Relaxed point defects in ZnZrN2 (Pna21)

Each is one defect in a periodic cell, named by the atoms that it adds and removes. Nearby atoms may have rearranged, and its site needn't be the most stable one. Unless it was free, the lattice is the bulk crystal's, which may come from another functional.

One interstitial N atom (N33Zn16Zr16, charge -2, atomic moments summing to 0.7 μB), loosely relaxed in r2SCAN+rVV10:
65
Lattice="0 0 10.3976 -6.0409 -6.8376 5.1988 6.0409 -6.8376 5.1988" pbc="T T T"
N 0.45 -2.596 2.034
Zr -0.622 -0.918 2.56
N 2.583 -5.985 4.611
N -0.51 -4.254 4.598
N -0.505 -0.878 4.646
Zr -2.592 -4.249 4.897
Zr 0.544 -5.944 5.06
Zr 3.605 -4.286 5.144
Zn 0.542 -2.61 5.101
N -3.242 -4.289 6.817
N 0.663 -2.628 7.103
N 0.277 -9.451 7.203
N 3.458 -7.663 7.172
N -2.605 -7.643 7.187
N 0.53 -6.026 7.151
N 3.535 -4.256 7.225
Zr 2.371 -9.401 7.422
Zr -3.584 -9.394 7.675
Zr -0.607 -7.685 7.733
Zn -3.65 -5.986 7.718
Zn 2.523 -5.982 7.734
Zr -0.72 -1.201 7.748
Zn -0.18 -4.332 7.893
N -1.772 -3.288 8.253
N 2.425 -9.368 9.532
N -3.48 -9.431 9.743
N -3.459 -5.963 9.748
N -0.453 -11.15 9.781
N -0.506 -7.684 9.805
N 2.632 -6.038 9.754
N -0.533 -0.946 9.81
N -0.176 -4.414 10.048
Zr 0.545 -12.887 10.249
Zr -2.313 -4.278 10.165
Zn 0.533 -9.44 10.332
Zn 3.477 -7.795 10.296
Zn -2.511 -7.688 10.295
Zr 3.618 -4.352 10.337
Zn 0.556 -2.595 10.402
Zr 0.701 -6.124 10.491
N 0.398 -12.931 12.341
N -2.58 -7.673 12.314
N 3.354 -7.687 12.325
N 0.338 -9.419 12.371
N -2.507 -4.271 12.358
N 3.507 -4.293 12.405
N 0.514 -6.075 12.591
Zn -3.569 -5.997 12.841
Zn -0.476 -11.171 12.918
Zn -0.523 -4.312 12.915
Zr -3.517 -9.367 12.987
Zr -0.631 -7.749 12.975
Zn 2.556 -5.992 12.988
Zr 2.384 -9.367 13.092
N -3.522 -6.056 14.853
N -0.434 -11.195 14.977
N -3.472 -9.441 15.093
N -0.551 -7.677 15.056
N 2.369 -9.425 15.287
Zr 0.588 -12.875 15.611
Zn 0.359 -9.433 15.574
Zn -2.545 -7.658 15.563
Zn 3.512 -7.699 15.561
N 0.409 -13.004 17.663
Zn -0.523 -11.219 18.15

One interstitial Zn atom (N32Zn17Zr16, charge +1, atomic moments summing to 0.7 μB), loosely relaxed in r2SCAN+rVV10:
65
Lattice="0 0 10.3976 -6.0409 -6.8376 5.1988 6.0409 -6.8376 5.1988" pbc="T T T"
N 0.451 -2.506 2.006
Zr -0.619 -0.853 2.619
N -0.338 -4.233 4.544
N -3.48 -6.008 4.599
N 2.563 -6.008 4.638
N -0.506 -0.799 4.712
Zr -2.39 -4.243 4.814
Zr 0.524 -6.035 5.093
Zr 3.579 -4.294 5.137
Zn 0.539 -2.543 5.159
Zn -1.703 -5.954 6.646
N -2.53 -4.253 7.139
N 3.465 -7.613 7.182
N 3.495 -4.234 7.229
N 0.467 -2.57 7.189
N -2.499 -7.622 7.299
N 0.37 -6.13 7.308
Zr 2.417 -9.315 7.642
Zr -3.595 -9.345 7.723
Zr -0.613 -0.894 7.721
Zn 2.51 -5.954 7.773
Zn -3.78 -5.959 7.933
Zn -0.447 -4.161 7.869
Zr -0.533 -7.884 8.027
N 2.505 -9.343 9.71
N -0.456 -11.094 9.814
N -3.508 -9.406 9.798
N 2.604 -5.972 9.801
N -0.515 -0.841 9.79
N -3.454 -5.983 9.876
N -0.435 -4.233 9.852
N -0.46 -7.686 10.098
Zr 0.565 -12.817 10.313
Zn 0.606 -9.489 10.417
Zn -2.562 -7.722 10.407
Zn 3.488 -7.699 10.389
Zr 0.634 -5.923 10.385
Zr 3.628 -4.291 10.39
Zn 0.504 -2.501 10.38
Zr -2.388 -4.337 10.507
N 0.441 -12.86 12.413
N 0.516 -9.514 12.42
N -2.596 -7.696 12.433
N 3.416 -7.728 12.425
N 0.543 -5.991 12.444
N 3.505 -4.243 12.474
N -2.484 -4.233 12.62
Zr -0.535 -7.763 12.763
Zn -0.377 -4.255 12.938
Zn -0.54 -11.135 12.973
Zr 2.468 -9.46 13.036
Zr -3.604 -9.389 12.994
Zn -3.55 -6.015 12.973
Zn 2.533 -5.995 13.001
N -0.452 -7.754 14.842
N -0.439 -11.119 15.005
N -3.507 -9.424 15.096
N 2.564 -9.505 15.165
Zn -2.439 -7.73 15.38
Zn 0.483 -9.406 15.536
Zr 0.576 -12.783 15.629
Zn 3.544 -7.692 15.556
N 0.411 -9.461 17.573
N 0.485 -12.849 17.695
Zn -0.527 -11.139 18.19

One interstitial Zr atom (N32Zn16Zr17, charge +4), loosely relaxed in r2SCAN+rVV10:
65
Lattice="0 0 10.3976 -6.0409 -6.8376 5.1988 6.0409 -6.8376 5.1988" pbc="T T T"
N 0.388 -2.424 2.024
N -0.412 -4.266 4.499
N 2.628 -5.933 4.567
N -0.279 -0.589 4.739
N -3.454 -5.943 4.85
Zr -2.408 -4.152 4.939
Zr 0.616 -5.958 5.069
Zr 3.564 -4.224 5.196
Zn 0.506 -2.795 5.273
N 0.428 -9.388 7.139
N 3.478 -7.585 7.115
N -2.467 -4.131 7.082
N -2.564 -7.689 7.2
N 0.487 -5.989 7.151
N 0.505 -2.597 7.192
Zr -3.587 -9.497 7.347
N 3.499 -4.124 7.319
Zr -3.558 -5.882 7.351
Zr 2.456 -9.327 7.535
Zr -0.59 -0.881 7.58
Zr -0.529 -7.69 7.738
Zn 2.474 -5.931 7.68
Zr 5.391 -7.561 7.765
Zn -0.447 -4.285 7.757
Zn -4.377 -7.748 9.481
N -3.451 -9.383 9.606
N 2.538 -9.341 9.614
N -3.566 -5.937 9.577
N -0.539 -0.841 9.643
N 2.592 -6.023 9.685
N -0.535 -10.96 9.796
N -0.386 -7.613 9.82
N -0.43 -4.226 9.777
Zr 0.474 -12.745 9.984
Zr 3.659 -4.349 10.151
Zn 0.609 -9.377 10.314
Zn 3.366 -7.694 10.346
Zn 0.381 -2.471 10.349
Zr 0.653 -5.903 10.354
Zr -2.381 -4.343 10.358
Zn -2.165 -7.917 10.483
N 0.432 -12.79 12.172
N 3.571 -4.352 12.223
N 0.544 -9.369 12.349
N 3.444 -7.676 12.33
N -2.563 -7.672 12.397
N 0.541 -5.971 12.436
N -2.504 -4.29 12.445
Zn -0.472 -11.034 12.849
Zr -0.521 -7.688 12.917
Zn 2.564 -5.96 12.941
Zn -0.454 -4.228 12.887
Zr 2.476 -9.326 13.018
Zn -3.447 -5.974 13.01
Zr -3.618 -9.308 13.118
N -0.387 -10.998 14.871
N -0.486 -7.649 14.983
N 2.587 -9.459 15.133
N -3.544 -9.421 15.244
Zn 0.513 -9.318 15.513
Zn -2.427 -7.692 15.513
Zn 3.572 -7.642 15.493
Zr 0.598 -12.465 15.788
N 0.544 -12.753 17.895
Zn -0.603 -10.983 18.185

One interstitial Zr atom (N32Zn16Zr17, charge +3, atomic moments summing to 0.6 μB), loosely relaxed in r2SCAN+rVV10:
65
Lattice="0 0 10.3976 -6.0409 -6.8376 5.1988 6.0409 -6.8376 5.1988" pbc="T T T"
N 0.333 -2.503 1.944
Zr -0.564 -0.74 2.565
N -0.408 -4.255 4.516
N 2.628 -5.937 4.571
N -3.459 -5.941 4.836
N -0.302 -0.58 4.787
Zr -2.403 -4.155 4.976
Zr 0.62 -5.957 5.072
Zr 3.568 -4.217 5.184
Zn 0.543 -2.759 5.254
N -2.486 -7.695 7.126
N 3.52 -7.593 7.141
N -2.494 -4.171 7.112
N 0.515 -6.003 7.153
N 0.489 -2.619 7.191
N 3.501 -4.129 7.299
Zr -3.646 -9.423 7.386
Zr -3.601 -5.97 7.371
Zr 2.475 -9.32 7.561
Zr -0.589 -0.893 7.562
Zr -0.504 -7.698 7.738
Zn 2.51 -5.938 7.69
Zn -0.464 -4.311 7.738
Zn -4.384 -7.696 9.368
N 2.547 -9.337 9.643
N -3.546 -5.915 9.638
N -0.545 -0.85 9.624
N -3.468 -9.366 9.67
N 2.598 -6.002 9.702
N -0.531 -10.952 9.781
N -0.403 -7.621 9.833
N -0.433 -4.26 9.752
Zr 0.467 -12.751 9.961
Zr 3.643 -4.32 10.203
Zn 0.606 -9.378 10.321
Zn 3.412 -7.675 10.335
Zn 0.375 -2.495 10.304
Zr 0.653 -5.912 10.351
Zr -2.38 -4.32 10.366
Zn -2.21 -7.873 10.49
N 0.398 -12.761 12.122
N 3.437 -7.677 12.332
N 3.537 -4.301 12.27
N 0.541 -9.389 12.354
N -2.567 -7.661 12.421
N 0.542 -5.985 12.433
N -2.511 -4.285 12.453
Zn -0.486 -11.047 12.866
Zr -0.519 -7.7 12.904
Zn 2.565 -5.953 12.943
Zn -0.47 -4.261 12.895
Zr 2.477 -9.338 13.018
Zn -3.45 -5.965 13.025
Zr -3.626 -9.319 13.089
N -0.404 -10.998 14.891
N -0.464 -7.651 14.964
N 2.59 -9.441 15.128
N -3.552 -9.407 15.205
Zn 0.526 -9.322 15.511
Zn -2.415 -7.69 15.47
Zn 3.583 -7.637 15.513
Zr 0.606 -12.464 15.808
N 0.452 -9.395 17.534
N 0.534 -12.751 17.903
Zn -0.618 -10.964 18.18

N in place of one Zn atom (N33Zn15Zr16, charge +1), loosely relaxed in r2SCAN+rVV10:
64
Lattice="0 0 10.3976 -6.0409 -6.8376 5.1988 6.0409 -6.8376 5.1988" pbc="T T T"
N 0.447 -2.547 2.035
Zr -0.569 -0.848 2.58
N -3.427 -6.052 4.633
N 2.602 -6.012 4.619
N -0.334 -4.326 4.594
N -0.424 -0.771 4.681
Zr 0.581 -6.1 5.06
Zr -2.309 -4.373 5.208
Zr 3.526 -4.289 5.169
Zn 0.509 -2.567 5.161
N 0.48 -9.336 7.236
N -2.517 -7.664 7.198
N 3.471 -7.713 7.219
N 0.475 -6.045 7.175
N 3.452 -4.251 7.225
N 0.451 -2.559 7.2
N -2.488 -4.227 7.296
Zr -3.585 -9.35 7.738
Zn -3.542 -5.989 7.753
Zn 2.474 -6.015 7.76
Zn -0.443 -4.298 7.764
Zr -0.613 -0.888 7.765
Zr 2.47 -9.392 7.896
Zr -0.573 -7.674 7.926
N -3.51 -9.418 9.826
N 2.611 -5.972 9.796
N -3.534 -5.942 9.783
N -0.452 -4.166 9.791
N -0.508 -0.806 9.839
N 2.85 -9.482 9.925
N -0.628 -7.391 9.987
N -0.362 -10.859 10.057
Zr 0.628 -12.822 10.264
Zr -2.466 -4.227 10.253
Zn 3.578 -7.657 10.355
Zn -2.616 -7.638 10.357
Zr 0.599 -5.837 10.39
Zr 3.635 -4.299 10.396
Zn 0.507 -2.522 10.4
N 0.275 -9.798 10.585
N 0.268 -9.663 11.929
N 0.512 -12.858 12.333
N -2.637 -7.658 12.403
N 3.439 -7.681 12.4
N -2.542 -4.22 12.363
N 0.499 -5.988 12.466
N 3.57 -4.238 12.512
Zr -0.62 -7.721 12.675
Zr 2.404 -9.395 12.754
Zn -0.591 -11.262 12.975
Zr -3.628 -9.378 13.008
Zn 2.522 -5.969 12.984
Zn -3.493 -5.923 12.992
Zn -0.536 -4.248 12.963
N 2.47 -9.388 14.841
N -0.482 -7.783 14.76
N -0.423 -11.097 14.97
N -3.51 -9.451 15.099
Zn -2.409 -7.743 15.541
Zn 0.526 -9.377 15.564
Zn 3.492 -7.753 15.581
Zr 0.59 -12.755 15.678
N 0.454 -12.778 17.822
Zn -0.467 -10.988 18.186

N in place of one Zn atom (N33Zn15Zr16, charge +3), loosely relaxed in r2SCAN+rVV10:
64
Lattice="0 0 10.3976 -6.0409 -6.8376 5.1988 6.0409 -6.8376 5.1988" pbc="T T T"
N 0.402 -2.565 2.001
Zr -0.56 -0.81 2.456
N -3.465 -6.037 4.615
N 2.578 -5.998 4.604
N -0.3 -4.336 4.603
N -0.407 -0.752 4.571
Zr 3.545 -4.278 5.102
Zr -2.296 -4.384 5.17
Zn 0.44 -2.535 5.178
Zr 0.643 -5.994 5.311
N -2.588 -7.7 7.247
N 3.454 -7.717 7.204
N 3.472 -4.261 7.17
N -2.44 -4.245 7.247
N 0.449 -2.549 7.238
N 0.475 -6.133 7.457
Zr -0.588 -7.882 7.69
Zr -3.66 -9.38 7.757
Zn 2.562 -6.006 7.798
Zn -3.499 -5.95 7.756
Zn -0.466 -4.284 7.823
Zr -0.58 -0.849 7.837
Zr 2.497 -9.397 7.928
N -3.455 -5.953 9.806
N 2.595 -5.981 9.839
N -3.568 -9.442 9.86
N -0.249 -8.233 9.909
N -0.41 -4.32 9.854
N -0.483 -0.703 9.924
N -0.349 -10.586 9.966
N 2.775 -9.487 10
Zr 0.633 -12.652 10.298
Zr 0.613 -6.06 10.258
Zr -2.445 -4.204 10.287
Zn 3.657 -7.677 10.351
Zr 3.614 -4.285 10.415
Zn 0.486 -2.556 10.379
Zn -2.884 -7.694 10.467
N -0.108 -9.38 10.561
N 0.24 -9.381 11.898
N 0.547 -12.748 12.344
N 0.481 -6.069 12.333
N -2.556 -7.659 12.421
N 3.504 -7.662 12.385
N -2.514 -4.213 12.401
N 3.543 -4.232 12.531
Zr 2.451 -9.385 12.631
Zn -0.587 -11.176 12.923
Zn -0.494 -4.297 12.943
Zr -3.61 -9.394 12.992
Zr -0.607 -7.654 13.021
Zn 2.488 -6.007 12.967
Zn -3.514 -5.916 12.969
N 2.501 -9.39 14.746
N -0.456 -11.048 14.926
N -3.525 -9.458 15.077
N -0.489 -7.648 15.103
Zn 0.608 -9.395 15.489
Zn 3.466 -7.743 15.549
Zr 0.578 -12.728 15.583
Zn -2.547 -7.731 15.592
N 0.555 -9.447 17.52
N 0.464 -12.769 17.723
Zn -0.487 -11.026 18.09

N in place of one Zn atom (N33Zn15Zr16, charge -1), loosely relaxed in r2SCAN+rVV10:
64
Lattice="0 0 10.3976 -6.0409 -6.8376 5.1988 6.0409 -6.8376 5.1988" pbc="T T T"
N 0.433 -2.614 2.003
Zr -0.622 -0.906 2.494
N 2.673 -5.993 4.632
N -0.393 -4.24 4.589
N -0.479 -0.853 4.565
Zr 0.66 -5.919 5.079
Zr -2.362 -4.381 5.213
Zr 3.676 -4.286 5.195
Zn 0.454 -2.543 5.205
N 0.53 -5.994 7.133
N -2.631 -7.732 7.215
N 0.388 -2.597 7.242
Zr -0.527 -7.811 7.314
N 3.373 -7.759 7.266
N -2.495 -4.316 7.28
N 3.516 -4.273 7.28
Zr -3.636 -9.407 7.821
Zn -3.507 -6.001 7.8
Zn 2.486 -5.995 7.813
Zn -0.488 -4.359 7.821
Zr -0.604 -0.889 7.844
Zr 2.336 -9.398 8.005
N 0.5 -7.737 9.312
N -0.697 -7.569 9.698
N -0.457 -11.202 9.768
N -3.461 -5.961 9.836
N -3.54 -9.438 9.909
N 2.624 -5.937 9.858
N -0.396 -4.371 9.872
N -0.505 -0.859 9.939
N 2.718 -9.48 10.059
Zr -2.441 -4.236 10.346
Zr 3.626 -4.236 10.343
Zr 0.592 -12.792 10.392
Zn -2.709 -7.694 10.428
Zn 3.585 -7.667 10.375
Zn 0.511 -2.596 10.368
Zr 0.661 -5.995 10.571
N -2.581 -7.684 12.416
N 3.487 -7.634 12.403
N -2.577 -4.184 12.448
N 3.507 -4.219 12.432
N 0.492 -12.86 12.48
N 0.364 -9.34 12.532
Zr 2.402 -9.383 12.712
N 0.499 -6.073 12.651
Zn -0.494 -11.103 12.936
Zr -3.632 -9.407 12.901
Zn -3.545 -5.954 12.95
Zn 2.603 -5.961 13.019
Zn -0.58 -4.266 12.978
Zr -0.642 -7.749 13.165
N 2.583 -9.414 14.85
N -0.436 -11.13 14.979
N -3.548 -9.417 14.975
N -3.472 -6.013 14.965
N -0.52 -7.68 15.302
Zr 0.561 -12.829 15.523
Zn 0.652 -9.504 15.462
Zn 3.479 -7.75 15.605
Zn -2.663 -7.712 15.591
N 0.48 -9.578 17.478
N 0.488 -12.923 17.608
Zn -0.491 -11.174 18.181

N in place of one Zn atom (N33Zn15Zr16, charge -3), loosely relaxed in r2SCAN+rVV10:
64
Lattice="0 0 10.3976 -6.0409 -6.8376 5.1988 6.0409 -6.8376 5.1988" pbc="T T T"
N 0.427 -2.621 2.008
Zr -0.679 -0.951 2.508
N 2.667 -6.028 4.607
N -0.326 -4.26 4.551
N -0.474 -0.878 4.564
Zr 0.68 -5.923 5.136
Zr -2.33 -4.426 5.088
Zr 3.692 -4.307 5.109
Zn 0.458 -2.551 5.218
N -2.655 -7.755 7.191
N 0.55 -5.899 7.171
N -2.492 -4.41 7.161
N 3.542 -4.273 7.185
N 3.311 -7.774 7.303
N 0.384 -2.55 7.254
Zr -0.523 -7.715 7.467
Zn 2.529 -5.966 7.792
Zn -0.565 -4.296 7.831
Zr -3.655 -9.384 7.86
Zn -3.455 -6.027 7.853
Zr -0.581 -0.836 7.891
Zr 2.091 -9.206 8.268
N 0.592 -7.992 9.321
N -0.779 -7.471 9.557
N -0.426 -11.26 9.733
N 2.672 -5.924 9.835
N -3.544 -9.434 9.945
N -3.44 -5.945 9.887
N -0.49 -4.29 9.866
N -0.499 -0.839 9.998
N 2.828 -9.482 10.254
Zr 0.596 -6.067 10.293
Zn -2.547 -7.707 10.428
Zn 3.638 -7.617 10.435
Zr 3.618 -4.237 10.412
Zn 0.511 -2.612 10.371
Zr 0.604 -12.8 10.488
Zr -2.483 -4.197 10.513
N -2.575 -7.687 12.449
N 0.486 -6.084 12.415
N 3.526 -7.623 12.452
N 3.479 -4.219 12.505
N 0.472 -12.9 12.579
N 0.416 -9.386 12.569
Zr 2.458 -9.436 12.589
N -2.634 -4.119 12.631
Zr -3.614 -9.418 12.865
Zn -0.561 -4.315 12.932
Zn -0.511 -11.105 12.95
Zn 2.507 -5.988 12.972
Zn -3.573 -5.937 12.95
Zr -0.588 -7.742 13.081
N 2.605 -9.447 14.817
N -3.542 -9.451 14.946
N -0.467 -11.117 14.986
N -3.52 -6.074 14.968
N -0.508 -7.614 15.205
Zn 0.669 -9.478 15.444
Zr 0.565 -12.826 15.458
Zn 3.448 -7.795 15.618
Zn -2.619 -7.743 15.574
N 0.435 -9.525 17.426
N 0.476 -12.897 17.543
Zn -0.463 -11.141 18.148

N in place of one Zn atom (N33Zn15Zr16, charge -5), loosely relaxed in r2SCAN+rVV10:
64
Lattice="0 0 10.3976 -6.0409 -6.8376 5.1988 6.0409 -6.8376 5.1988" pbc="T T T"
N 0.454 -2.588 2.031
Zr -0.669 -0.94 2.532
N -0.417 -4.206 4.602
N -0.475 -0.885 4.589
N 2.763 -6.039 4.661
Zr 0.664 -5.942 4.781
Zr -2.368 -4.433 5.137
Zr 3.693 -4.298 5.144
Zn 0.456 -2.566 5.256
N 0.572 -5.862 6.954
N -2.648 -7.737 7.141
N -2.498 -4.402 7.216
N 3.534 -4.28 7.222
N 3.326 -7.762 7.343
Zr -0.461 -7.636 7.297
N 0.358 -2.577 7.287
Zn 2.425 -5.971 7.798
Zr -3.613 -9.364 7.861
Zn -3.449 -6.048 7.858
Zn -0.514 -4.386 7.851
Zr -0.574 -0.848 7.921
Zr 2.074 -9.175 8.285
N 0.557 -7.962 9.247
N -0.809 -7.457 9.363
N -0.418 -11.256 9.744
N 2.623 -5.96 9.875
N -3.461 -5.948 9.886
N -0.519 -4.35 9.928
N -3.549 -9.424 9.955
N -0.491 -0.868 10.021
N 2.799 -9.478 10.281
Zn -2.481 -7.687 10.401
Zr 3.59 -4.265 10.393
Zn 0.498 -2.665 10.393
Zr 0.598 -12.82 10.496
Zn 3.629 -7.619 10.452
Zr 0.537 -6.159 10.483
Zr -2.511 -4.205 10.525
N -2.623 -7.696 12.421
N 3.549 -7.613 12.47
N 3.546 -4.181 12.488
N 0.473 -12.901 12.582
N 0.435 -9.45 12.568
Zr 2.459 -9.426 12.615
N -2.644 -4.12 12.631
N 0.626 -5.918 12.676
Zr -3.632 -9.425 12.869
Zr -0.598 -7.757 12.925
Zn -0.52 -11.124 12.969
Zn -3.568 -5.936 12.956
Zn 2.627 -5.924 13.018
Zn -0.572 -4.253 12.976
N 2.604 -9.429 14.825
N -3.576 -9.475 14.945
N -0.479 -11.148 14.997
N -3.54 -6.095 14.968
N -0.543 -7.671 15.143
Zn 0.619 -9.445 15.382
Zr 0.554 -12.843 15.502
Zn -2.585 -7.774 15.51
Zn 3.445 -7.806 15.674
N 0.494 -9.517 17.379
N 0.47 -12.895 17.578
Zn -0.439 -11.089 18.148

N in place of one Zn atom (N33Zn15Zr16, charge +2, atomic moments summing to 0.7 μB), loosely relaxed in r2SCAN+rVV10:
64
Lattice="0 0 10.3976 -6.0409 -6.8376 5.1988 6.0409 -6.8376 5.1988" pbc="T T T"
N 0.412 -2.57 2.001
Zr -0.561 -0.816 2.453
N -3.465 -6.025 4.613
N 2.586 -5.988 4.608
N -0.299 -4.339 4.602
N -0.408 -0.759 4.563
Zr 3.556 -4.264 5.144
Zr -2.302 -4.374 5.17
Zn 0.45 -2.535 5.175
Zr 0.64 -6.01 5.293
N -2.588 -7.707 7.233
N 3.45 -7.715 7.204
N -2.456 -4.254 7.244
N 3.468 -4.253 7.208
N 0.427 -2.548 7.234
N 0.468 -6.129 7.434
Zr -0.588 -7.878 7.748
Zr -3.651 -9.383 7.771
Zn -3.507 -5.964 7.754
Zn 2.548 -6.005 7.799
Zn -0.475 -4.29 7.82
Zr -0.593 -0.847 7.839
Zr 2.487 -9.394 7.93
N -3.446 -5.962 9.806
N 2.592 -5.982 9.838
N -0.415 -4.332 9.847
N -3.557 -9.433 9.875
N -0.331 -8.192 9.925
N -0.485 -0.712 9.925
N -0.354 -10.639 9.954
N 2.78 -9.478 9.992
Zr 0.627 -12.641 10.302
Zn 3.655 -7.67 10.349
Zr 0.608 -6.088 10.266
Zr -2.448 -4.206 10.281
Zn -2.728 -7.696 10.425
Zr 3.615 -4.28 10.393
Zn 0.494 -2.567 10.377
N -0.106 -9.393 10.561
N 0.248 -9.393 11.938
N 0.54 -12.757 12.349
N 0.491 -6.068 12.334
N 3.496 -7.658 12.382
N -2.575 -7.644 12.42
N -2.516 -4.207 12.398
N 3.543 -4.226 12.504
Zr 2.435 -9.386 12.628
Zn -0.551 -11.129 12.921
Zn -0.49 -4.304 12.939
Zr -3.623 -9.375 12.973
Zr -0.617 -7.669 12.992
Zn 2.495 -5.993 12.968
Zn -3.521 -5.914 12.968
N 2.499 -9.389 14.75
N -0.442 -11.066 14.934
N -3.526 -9.449 15.054
N -0.489 -7.66 15.066
Zn 0.599 -9.396 15.501
Zn 3.467 -7.741 15.545
Zr 0.59 -12.745 15.589
Zn -2.538 -7.724 15.588
N 0.544 -9.435 17.527
N 0.455 -12.771 17.726
Zn -0.485 -11.017 18.148

N in place of one Zn atom (N33Zn15Zr16, charge -2, atomic moments summing to 0.7 μB), loosely relaxed in r2SCAN+rVV10:
64
Lattice="0 0 10.3976 -6.0409 -6.8376 5.1988 6.0409 -6.8376 5.1988" pbc="T T T"
N 0.435 -2.618 2.005
Zr -0.651 -0.935 2.5
N 2.668 -6.02 4.616
N -0.354 -4.251 4.571
N -0.482 -0.869 4.559
Zr 0.674 -5.922 5.11
Zr -2.344 -4.416 5.142
Zr 3.684 -4.303 5.138
Zn 0.457 -2.544 5.213
N -2.644 -7.744 7.2
N 0.537 -5.955 7.152
N -2.497 -4.367 7.204
N 3.526 -4.282 7.218
N 0.386 -2.568 7.248
N 3.337 -7.773 7.278
Zr -0.529 -7.766 7.451
Zn -3.477 -6.016 7.832
Zn 2.5 -5.98 7.801
Zn -0.532 -4.326 7.815
Zr -3.64 -9.389 7.852
Zr -0.589 -0.855 7.867
Zr 2.246 -9.332 8.121
N 0.555 -7.88 9.375
N -0.754 -7.483 9.594
N -0.442 -11.249 9.742
N 2.632 -5.931 9.843
N -3.533 -9.425 9.939
N -3.452 -5.941 9.866
N -0.453 -4.311 9.859
N -0.495 -0.843 9.972
N 2.773 -9.487 10.16
Zn -2.608 -7.681 10.425
Zn 3.605 -7.641 10.4
Zr 0.611 -6.023 10.438
Zr -2.464 -4.209 10.435
Zr 3.615 -4.242 10.388
Zn 0.519 -2.6 10.365
Zr 0.605 -12.794 10.454
N -2.575 -7.684 12.435
N 3.51 -7.627 12.424
N 0.482 -12.884 12.547
N 0.484 -6.077 12.527
N 3.49 -4.217 12.479
N 0.39 -9.37 12.565
Zr 2.429 -9.411 12.629
N -2.612 -4.139 12.554
Zn -0.512 -11.104 12.945
Zr -3.621 -9.416 12.873
Zn -3.572 -5.955 12.945
Zn 2.547 -5.979 12.995
Zn -0.558 -4.289 12.961
Zr -0.614 -7.749 13.13
N 2.596 -9.433 14.82
N -0.461 -11.114 14.988
N -3.541 -9.441 14.952
N -3.496 -6.056 14.96
N -0.509 -7.642 15.256
Zr 0.556 -12.823 15.472
Zn 0.658 -9.479 15.456
Zn 3.467 -7.778 15.6
Zn -2.628 -7.739 15.585
N 0.468 -9.542 17.461
N 0.481 -12.905 17.558
Zn -0.474 -11.154 18.157

N in place of one Zr atom (N33Zn16Zr15, charge +1), loosely relaxed in r2SCAN+rVV10:
64
Lattice="0 0 10.3976 -6.0409 -6.8376 5.1988 6.0409 -6.8376 5.1988" pbc="T T T"
Zr -0.515 -0.806 1.927
N -0.425 -0.787 4.254
N 2.57 -6.009 4.604
N -0.472 -4.236 4.626
N -4.101 -5.643 4.747
Zr 3.726 -4.42 5.147
Zr -2.472 -4.285 5.139
Zr 0.586 -5.914 5.199
Zn 0.358 -2.439 5.151
N 0.444 -9.419 7.242
N -2.637 -7.717 7.201
N 3.457 -7.694 7.195
N 3.541 -4.323 7.169
N -2.518 -4.235 7.188
N 0.388 -2.494 7.211
N 0.506 -6.007 7.277
Zr -0.603 -7.708 7.738
Zn -3.516 -5.962 7.662
Zr 2.455 -9.359 7.798
Zn 2.548 -6.003 7.817
Zn -0.509 -4.245 7.768
Zr -3.627 -9.398 7.927
Zr -0.568 -0.835 8.056
N -3.497 -6.011 9.707
N -0.515 -7.701 9.828
N -0.493 -4.329 9.805
N 2.585 -9.377 9.899
N 2.601 -5.987 9.854
N -0.124 -11.35 9.969
N -3.443 -9.51 10.024
N -0.611 -0.984 10.115
Zn 3.727 -7.649 10.324
Zn 0.555 -2.665 10.338
Zn 0.595 -9.29 10.404
Zn -2.529 -7.664 10.412
Zr 0.585 -5.988 10.354
Zr -2.484 -4.328 10.375
Zr 3.606 -4.295 10.413
N 0.809 -12.145 10.566
N 0.609 -12.528 11.874
N 0.427 -9.336 12.407
N 3.56 -7.669 12.417
N 0.503 -2.624 12.389
N -2.639 -7.59 12.482
N 0.496 -6.016 12.451
N -2.573 -4.28 12.495
N 3.591 -4.201 12.558
Zr -3.615 -9.412 12.781
Zn -0.518 -11.048 12.922
Zr 2.459 -9.354 12.912
Zr -0.627 -7.661 13.013
Zn 2.542 -5.986 12.952
Zn -3.727 -5.938 12.999
Zn -0.512 -4.259 12.976
N -0.472 -11.133 14.933
N -3.513 -9.493 14.9
N 2.45 -9.492 15.001
N -0.558 -7.609 15.118
Zr 0.537 -12.872 15.489
Zn 3.394 -7.779 15.549
Zn 0.484 -9.451 15.585
Zn -2.49 -7.974 15.636
N 0.417 -12.888 17.569
Zn -0.388 -11.174 18.194
